Relaxed structures: Fm-3m K2O(111) on Pmn21 Ag3PS4(010)

6 cells of K2O(111) on 2 of Ag3PS4(010), with [1-21] along [100]; the film is strained by −2.5% and −3.4% in the plane and +3.7% along its normal. The learned potential PET-MAD placed the film on the substrate, for up to three pairs of terminations. DFT then relaxed up to 6 Å on each side of the interface, with the rest of the substrate held and the rest of the film rigid, and the same atoms of each slab alone.

The interface (48 Ag, 60 K, 30 O, 16 P and 64 S atoms), relaxed in r2SCAN+rVV10:
218
Lattice="0 7.5571 0 -12.9774 0 0 0 0 60.48" pbc="T T F"
S -6.92 2.116 7.547
S -0.432 2.116 7.547
S -6.921 5.45 7.554
S -0.432 5.45 7.554
Ag -9.123 1.743 8.526
Ag -2.635 1.743 8.526
Ag -9.127 5.804 8.537
Ag -2.638 5.804 8.537
P -12.803 3.782 8.59
S -10.75 3.775 8.59
P -6.315 3.782 8.59
S -4.261 3.775 8.59
Ag -6.659 0.006 9.009
Ag -0.17 0.006 9.009
S -10.489 0 9.599
S -4 0 9.599
S -7.201 3.778 10.484
S -0.712 3.778 10.484
Ag -9.858 3.776 10.985
Ag -3.369 3.776 10.985
P -9.559 0 11.445
P -3.07 0 11.445
S -7.51 7.554 11.423
S -1.022 7.554 11.423
Ag -12.65 2.185 12.096
Ag -6.161 2.185 12.096
Ag -12.65 5.371 12.097
Ag -6.161 5.371 12.097
S -10.201 1.675 12.454
S -3.712 1.675 12.454
S -10.201 5.882 12.454
S -3.712 5.882 12.454
S -6.957 2.103 14.582
S -0.468 2.103 14.582
S -6.957 5.454 14.582
S -0.468 5.454 14.582
Ag -9.396 1.687 14.9
Ag -2.907 1.687 14.9
Ag -9.396 5.87 14.9
Ag -2.907 5.87 14.9
P -12.811 3.778 15.607
S -10.771 3.778 15.624
P -6.322 3.778 15.607
S -4.282 3.778 15.624
Ag -6.51 0 15.943
Ag -0.021 0 15.943
S -10.432 0 16.422
S -3.943 0 16.422
S -7.188 3.778 17.469
S -0.699 3.778 17.469
Ag -9.754 3.778 17.948
Ag -3.265 3.778 17.948
P -9.566 0 18.284
S -7.527 0 18.267
P -3.078 0 18.284
S -1.038 0 18.267
Ag -12.64 2.092 18.99
Ag -6.152 2.092 18.99
Ag -12.64 5.465 18.99
Ag -6.152 5.465 18.99
S -10.201 1.675 19.308
S -3.712 1.675 19.308
S -10.201 5.882 19.308
S -3.712 5.882 19.308
S -6.957 2.103 21.437
S -0.468 2.103 21.437
S -6.957 5.454 21.437
S -0.468 5.454 21.437
Ag -9.396 1.687 21.755
Ag -2.907 1.687 21.755
Ag -9.396 5.87 21.755
Ag -2.907 5.87 21.755
P -12.811 3.778 22.461
S -10.771 3.778 22.479
P -6.322 3.778 22.461
S -4.282 3.778 22.479
Ag -6.51 0 22.797
Ag -0.021 0 22.797
S -10.432 0 23.277
S -3.943 0 23.277
S -7.188 3.778 24.323
S -0.699 3.778 24.323
Ag -9.754 3.778 24.803
Ag -3.265 3.778 24.803
P -9.566 0 25.139
S -7.527 0 25.121
P -3.078 0 25.139
S -1.038 0 25.121
Ag -12.64 2.092 25.845
Ag -6.152 2.092 25.845
Ag -12.64 5.465 25.845
Ag -6.152 5.465 25.845
S -10.201 1.675 26.163
S -3.712 1.675 26.163
S -10.201 5.882 26.163
S -3.712 5.882 26.163
S -6.957 2.103 28.292
S -0.468 2.103 28.292
S -6.957 5.454 28.292
S -0.468 5.454 28.292
Ag -9.403 1.611 28.614
Ag -2.919 1.651 28.614
Ag -9.406 5.933 28.614
Ag -2.918 5.932 28.621
P -12.802 3.778 29.305
S -10.748 3.774 29.307
P -6.314 3.778 29.305
S -4.26 3.787 29.348
Ag -6.544 0 29.691
Ag -0.025 7.554 29.698
S -3.921 0.018 30.206
S -10.383 7.555 30.228
S -7.232 3.784 31.17
S -0.704 3.781 31.186
Ag -9.851 3.792 31.686
Ag -3.339 3.767 31.742
P -9.454 0.011 32.114
P -3.01 0.016 32.084
S -0.928 0.044 32.122
S -7.376 7.555 32.124
Ag -12.258 2.037 32.244
Ag -5.807 5.493 32.244
Ag -12.314 5.593 32.212
Ag -5.871 2.094 32.353
S -10.024 1.712 33.184
S -3.62 1.67 33.192
S -10.07 5.873 33.159
S -3.583 5.899 33.164
K -8.164 3.953 35.548
K -5.913 0.105 35.551
K -1.637 0.118 35.613
K -12.448 3.942 35.65
K -3.74 3.907 35.693
K -10.309 0.102 35.829
O -5.953 2.665 36.663
O -10.294 2.698 36.782
O -1.614 2.67 36.798
O -12.469 6.428 36.821
O -8.093 6.439 36.808
O -3.794 6.438 36.84
K -8.079 1.423 37.604
K -3.796 1.388 37.638
K -5.962 5.172 37.637
K -12.473 1.412 37.679
K -10.268 5.168 37.702
K -1.631 5.189 37.702
K -10.27 2.666 39.539
K -5.951 2.682 39.521
K -1.638 2.677 39.55
K -8.099 6.467 39.538
K -12.445 6.454 39.554
K -3.803 6.455 39.553
O -12.441 1.418 40.532
O -8.104 1.425 40.515
O -3.802 1.425 40.523
O -10.276 5.196 40.533
O -5.955 5.183 40.534
O -1.627 5.196 40.548
K -10.279 0.157 41.472
K -5.953 0.157 41.472
K -1.627 0.157 41.472
K -12.441 3.936 41.472
K -8.116 3.936 41.472
K -3.79 3.936 41.472
K -12.441 1.422 43.337
K -8.116 1.422 43.337
K -3.79 1.422 43.337
K -10.278 5.2 43.337
K -5.953 5.2 43.337
K -1.627 5.2 43.337
O -10.278 0.161 44.301
O -5.952 0.161 44.301
O -1.627 0.161 44.301
O -12.441 3.939 44.301
O -8.115 3.939 44.301
O -3.79 3.939 44.301
K -10.279 2.676 45.262
K -5.953 2.676 45.262
K -1.627 2.676 45.262
K -12.441 6.455 45.262
K -8.116 6.455 45.262
K -3.79 6.455 45.262
K -10.278 0.162 47.127
K -5.953 0.162 47.127
K -1.627 0.162 47.127
K -12.441 3.941 47.127
K -8.116 3.941 47.127
K -3.79 3.941 47.127
O -10.275 2.679 48.069
O -5.95 2.679 48.069
O -1.624 2.679 48.069
O -12.438 6.458 48.069
O -8.113 6.458 48.069
O -3.787 6.458 48.069
K -12.443 1.418 49.04
K -8.117 1.418 49.04
K -3.792 1.418 49.04
K -10.28 5.197 49.04
K -5.955 5.197 49.04
K -1.629 5.197 49.04
K -10.274 2.689 50.897
K -5.948 2.689 50.897
K -1.623 2.689 50.897
K -12.437 6.467 50.897
K -8.111 6.467 50.897
K -3.785 6.467 50.897
O -12.441 1.425 51.85
O -8.115 1.425 51.85
O -3.789 1.425 51.85
O -10.278 5.204 51.85
O -5.952 5.204 51.85
O -1.626 5.204 51.85
K -10.276 0.165 52.947
K -5.95 0.165 52.947
K -1.624 0.165 52.947
K -12.438 3.944 52.947
K -8.113 3.944 52.947
K -3.787 3.944 52.947

The strained slab of Fm-3m K2O(111) alone (60 K and 30 O atoms), relaxed in r2SCAN+rVV10:
90
Lattice="0 7.5571 0 -12.9774 0 0 0 0 30.72" pbc="T T F"
K -10.276 0.159 6.755
K -5.95 0.159 6.755
K -1.625 0.159 6.755
K -12.439 3.938 6.755
K -8.113 3.938 6.755
K -3.788 3.938 6.755
O -10.276 2.683 7.796
O -5.95 2.683 7.796
O -1.624 2.683 7.796
O -12.439 6.461 7.796
O -8.113 6.461 7.796
O -3.787 6.461 7.796
K -12.439 1.42 8.752
K -8.114 1.42 8.752
K -3.788 1.42 8.752
K -10.277 5.198 8.752
K -5.951 5.198 8.752
K -1.625 5.198 8.752
K -10.277 2.691 10.609
K -5.951 2.691 10.609
K -1.625 2.691 10.609
K -12.44 6.469 10.609
K -8.114 6.469 10.609
K -3.788 6.469 10.609
O -12.44 1.43 11.566
O -8.114 1.43 11.566
O -3.788 1.43 11.566
O -10.277 5.209 11.566
O -5.951 5.209 11.566
O -1.625 5.209 11.566
K -10.277 0.17 12.532
K -5.952 0.17 12.532
K -1.626 0.17 12.532
K -12.44 3.948 12.532
K -8.114 3.948 12.532
K -3.789 3.948 12.532
K -12.44 1.435 14.397
K -8.114 1.435 14.397
K -3.788 1.435 14.397
K -10.277 5.213 14.397
K -5.951 5.213 14.397
K -1.626 5.213 14.397
O -10.277 0.173 15.361
O -5.951 0.173 15.361
O -1.625 0.173 15.361
O -12.44 3.952 15.361
O -8.114 3.952 15.361
O -3.788 3.952 15.361
K -10.277 2.689 16.322
K -5.952 2.689 16.322
K -1.626 2.689 16.322
K -12.44 6.468 16.322
K -8.114 6.468 16.322
K -3.789 6.468 16.322
K -10.277 0.175 18.186
K -5.951 0.175 18.186
K -1.626 0.175 18.186
K -12.44 3.954 18.186
K -8.114 3.954 18.186
K -3.788 3.954 18.186
O -10.274 2.692 19.128
O -5.948 2.692 19.128
O -1.623 2.692 19.128
O -12.437 6.471 19.128
O -8.111 6.471 19.128
O -3.785 6.471 19.128
K -12.442 1.431 20.1
K -8.116 1.431 20.1
K -3.79 1.431 20.1
K -10.279 5.209 20.1
K -5.953 5.209 20.1
K -1.627 5.209 20.1
K -10.273 2.702 21.957
K -5.947 2.702 21.957
K -1.621 2.702 21.957
K -12.436 6.48 21.957
K -8.11 6.48 21.957
K -3.784 6.48 21.957
O -12.44 1.438 22.91
O -8.114 1.438 22.91
O -3.788 1.438 22.91
O -10.277 5.217 22.91
O -5.951 5.217 22.91
O -1.625 5.217 22.91
K -10.274 0.178 24.007
K -5.949 0.178 24.007
K -1.623 0.178 24.007
K -12.437 3.956 24.007
K -8.111 3.956 24.007
K -3.786 3.956 24.007
